Relaxed surfaces of SAs3Sc4 (R-3m)

Miller indices refer to the conventional cell with roughly a = 3.8 Å, c = 37.3 Å. A slab's termination, or an adsorbate's site, needn't be the most stable one. Unless it was free, the lattice is the bulk crystal's, which may come from another functional.

A (01-18) slab (12 As, 4 S and 16 Sc atoms), relaxed in r2SCAN+rVV10:
32
Lattice="3.8168 0 0 0 15.2591 0 0 0 23.0617" pbc="T T F"
As 0 7.549 7.325
As 0 11.44 7.302
As 0 0.059 7.367
S 0 3.767 7.52
Sc 1.908 9.518 7.555
Sc 1.908 13.35 7.566
Sc 1.908 1.878 7.729
Sc 1.908 5.703 7.651
Sc 0 11.445 10.109
Sc 0 0.01 10.172
S 1.908 1.886 10.245
Sc 0 3.768 10.212
As 1.908 5.665 10.237
Sc 0 7.608 10.159
As 1.908 9.524 10.185
As 1.908 13.381 10.184
As 0 11.472 12.825
S 0 15.251 12.817
Sc 1.908 1.868 12.89
As 0 3.756 12.878
As 0 7.612 12.876
Sc 1.908 9.528 12.903
Sc 1.908 13.369 12.85
Sc 1.908 5.692 12.953
Sc 0 0 15.333
Sc 0 11.433 15.41
Sc 0 3.786 15.496
Sc 0 7.619 15.507
S 1.908 13.369 15.542
As 1.908 1.819 15.695
As 1.908 9.588 15.737
As 1.908 5.697 15.759

A (0 1 -1 11) slab (30 As, 10 S and 40 Sc atoms), relaxed in r2SCAN+rVV10:
80
Lattice="7.6335 0 0 1.9084 17.3792 0 0 0 26.745" pbc="T T F"
S 7.633 0.287 7.445
As 3.817 3.732 7.794
Sc 1.716 2.072 7.886
Sc 5.917 2.072 7.886
As 7.634 3.959 7.918
Sc 1.95 5.745 8.425
Sc 5.684 5.745 8.424
As 3.817 7.637 8.492
As 7.633 7.622 8.464
Sc 1.901 9.461 9.038
Sc 5.732 9.462 9.04
As 3.815 11.4 9.128
As 7.635 11.405 9.129
Sc 1.911 13.14 9.753
Sc 5.722 13.129 9.764
S 3.837 15.013 9.83
S 7.613 15.012 9.829
Sc 1.908 16.925 9.967
Sc 5.726 16.789 10.311
As 1.938 1.381 10.374
As 5.696 1.382 10.375
Sc 3.817 3.335 10.665
Sc 7.634 3.364 10.739
As 1.916 5.246 10.998
As 5.718 5.246 10.997
Sc 7.633 7.16 11.237
Sc 3.817 7.145 11.3
As 1.91 9.048 11.622
As 5.724 9.05 11.624
Sc 3.814 10.913 11.898
Sc 7.636 10.914 11.887
S 1.908 12.753 12.24
S 5.726 12.751 12.249
Sc 3.797 14.622 12.495
Sc 7.653 14.621 12.494
As 1.908 16.496 12.711
As 5.725 16.476 12.843
Sc 1.896 1.027 13.084
Sc 5.737 1.028 13.085
As 3.817 2.927 13.357
As 7.634 2.927 13.388
Sc 1.921 4.826 13.661
Sc 5.713 4.825 13.66
As 7.633 6.757 13.902
As 3.817 6.737 14.034
Sc 1.928 8.611 14.25
Sc 5.705 8.612 14.251
S 3.817 10.48 14.505
S 7.633 10.482 14.496
Sc 1.911 12.32 14.847
Sc 5.722 12.319 14.858
As 3.816 14.184 15.123
As 7.635 14.183 15.121
Sc 1.908 16.088 15.445
Sc 5.725 16.073 15.508
As 1.901 0.607 15.747
As 5.732 0.608 15.748
Sc 3.816 2.489 16.006
Sc 7.634 2.518 16.08
As 1.879 4.472 16.371
As 5.754 4.472 16.37
Sc 7.633 6.443 16.434
Sc 3.817 6.308 16.778
S 1.888 8.22 16.915
S 5.745 8.22 16.916
Sc 3.814 10.093 16.992
Sc 7.637 10.104 16.981
As 1.91 11.832 17.617
As 5.724 11.828 17.616
Sc 3.824 13.772 17.707
Sc 7.627 13.771 17.705
Sc 1.867 0.108 18.32
Sc 5.766 0.109 18.321
As 1.908 15.596 18.253
As 5.726 15.611 18.281
As 3.817 1.895 18.827
Sc 2.101 3.782 18.859
Sc 5.533 3.782 18.859
As 7.634 2.122 18.951
S 3.817 5.567 19.3

A (0 1 -1 11) slab (15 As, 5 S and 20 Sc atoms), relaxed in r2SCAN+rVV10 with the first 15 atoms held:
40
Lattice="3.8168 0 0 1.9084 17.3792 0 0 0 26.4663" pbc="T T F"
Sc 3.817 7.126 11.309
As 1.908 9.042 11.636
Sc 3.817 10.903 11.909
S 1.908 12.769 12.188
Sc 3.817 14.635 12.467
As 1.908 16.496 12.74
Sc 1.908 1.033 13.067
As 3.817 2.927 13.373
Sc 1.908 4.821 13.678
As 3.817 6.737 14.005
Sc 1.908 8.597 14.278
S 3.817 10.464 14.557
Sc 1.908 12.33 14.836
As 3.817 14.191 15.109
Sc 1.908 16.107 15.436
S 3.817 0.165 7.55
Sc 1.908 1.825 7.849
As 3.817 3.796 7.913
Sc 1.908 5.637 8.418
As 3.817 7.586 8.523
Sc 1.908 9.399 9.037
As 3.817 11.368 9.137
Sc 1.908 13.119 9.7
S 3.817 14.982 9.827
Sc 1.908 16.911 9.96
As 1.908 1.406 10.425
Sc 3.817 3.349 10.679
As 1.908 5.238 11.024
As 1.908 0.619 15.747
Sc 3.817 2.517 16.041
As 1.908 4.476 16.409
Sc 3.817 6.393 16.589
S 1.908 8.217 16.965
Sc 3.817 10.103 17.028
As 1.908 11.846 17.618
Sc 3.817 13.772 17.692
As 1.908 15.603 18.244
Sc 1.908 0.082 18.313
As 3.817 1.987 18.902
Sc 1.908 3.722 18.864

A (01-15) slab (24 As, 8 S and 32 Sc atoms), relaxed in r2SCAN+rVV10:
64
Lattice="7.6335 0 0 1.9084 13.6196 0 0 0 26.9917" pbc="T T F"
S 1.908 13.287 7.524
As 5.725 9.961 8.056
Sc 3.654 11.632 8.117
Sc 7.797 11.631 8.115
As 1.909 9.766 8.207
Sc 3.854 7.988 8.72
Sc 7.596 7.99 8.721
As 1.907 6.126 8.814
As 5.727 6.111 8.834
Sc 3.809 4.31 9.437
Sc 7.642 4.305 9.419
As 5.7 2.378 9.55
As 1.934 2.372 9.551
Sc 7.631 0.612 9.963
Sc 3.819 0.619 10.211
S 3.82 12.289 10.531
S 7.63 12.288 10.53
Sc 5.724 10.426 10.876
Sc 1.909 10.422 10.952
As 3.826 8.584 11.27
As 7.624 8.585 11.271
Sc 1.909 6.675 11.58
Sc 5.725 6.68 11.621
As 3.817 4.813 12.018
As 7.633 4.81 12.004
Sc 1.901 2.917 12.319
Sc 5.733 2.918 12.32
As 7.633 1.014 12.678
As 3.817 1.032 12.766
Sc 3.805 12.788 13.111
Sc 7.645 12.788 13.111
S 1.908 10.946 13.527
S 5.725 10.945 13.465
Sc 3.828 9.103 13.881
Sc 7.622 9.103 13.881
As 1.908 7.24 14.226
As 5.726 7.258 14.313
Sc 3.824 5.354 14.673
Sc 7.626 5.354 14.671
As 1.908 3.458 14.974
As 5.725 3.461 14.987
Sc 3.816 1.596 15.412
Sc 7.634 1.591 15.371
As 3.807 13.307 15.722
As 7.643 13.306 15.721
Sc 5.725 11.469 16.04
Sc 1.909 11.465 16.115
S 3.813 9.603 16.461
S 7.637 9.603 16.462
Sc 1.906 7.653 16.78
Sc 5.727 7.659 17.029
As 3.792 5.9 17.441
As 7.659 5.894 17.442
Sc 1.916 3.962 17.555
Sc 5.716 3.967 17.573
As 3.818 2.146 18.178
As 7.632 2.161 18.157
Sc 1.871 0.284 18.272
Sc 5.763 0.282 18.271
As 5.725 12.125 18.785
Sc 3.979 10.259 18.875
Sc 7.47 10.26 18.877
As 1.908 11.931 18.936
S 5.725 8.604 19.467

A (0 1 -1 14) slab (15 As, 5 S and 20 Sc atoms), relaxed in r2SCAN+rVV10:
40
Lattice="3.8168 0 0 0 19.8263 0 0 0 26.3602" pbc="T T F"
Sc 0 9.149 7.695
As 1.908 10.84 7.791
Sc 0 12.644 8.627
As 1.908 14.473 8.886
S 0 4.461 9.119
Sc 1.908 5.999 9.652
Sc 0 16.211 9.682
As 0 8.006 9.971
As 1.908 18.102 9.966
Sc 1.908 9.918 10.595
Sc 0 19.764 10.761
S 1.908 1.737 11.125
As 0 11.775 11.1
Sc 0 3.577 11.507
Sc 1.908 13.644 11.589
As 1.908 5.41 12.176
As 0 15.465 12.213
Sc 0 7.311 12.661
Sc 1.908 17.278 12.652
As 1.908 9.166 13.18
S 0 19.079 13.18
Sc 1.908 1.055 13.708
Sc 0 11.022 13.699
As 0 2.867 14.147
As 1.908 12.922 14.184
Sc 1.908 4.688 14.771
Sc 0 14.756 14.854
S 1.908 16.596 15.235
As 0 6.558 15.26
Sc 0 18.395 15.599
Sc 1.908 8.415 15.765
As 1.908 0.23 16.394
As 0 10.326 16.389
Sc 0 2.122 16.679
Sc 1.908 12.333 16.708
S 0 13.871 17.241
As 1.908 3.859 17.475
Sc 0 5.688 17.734
As 1.908 7.493 18.569
Sc 0 9.184 18.666
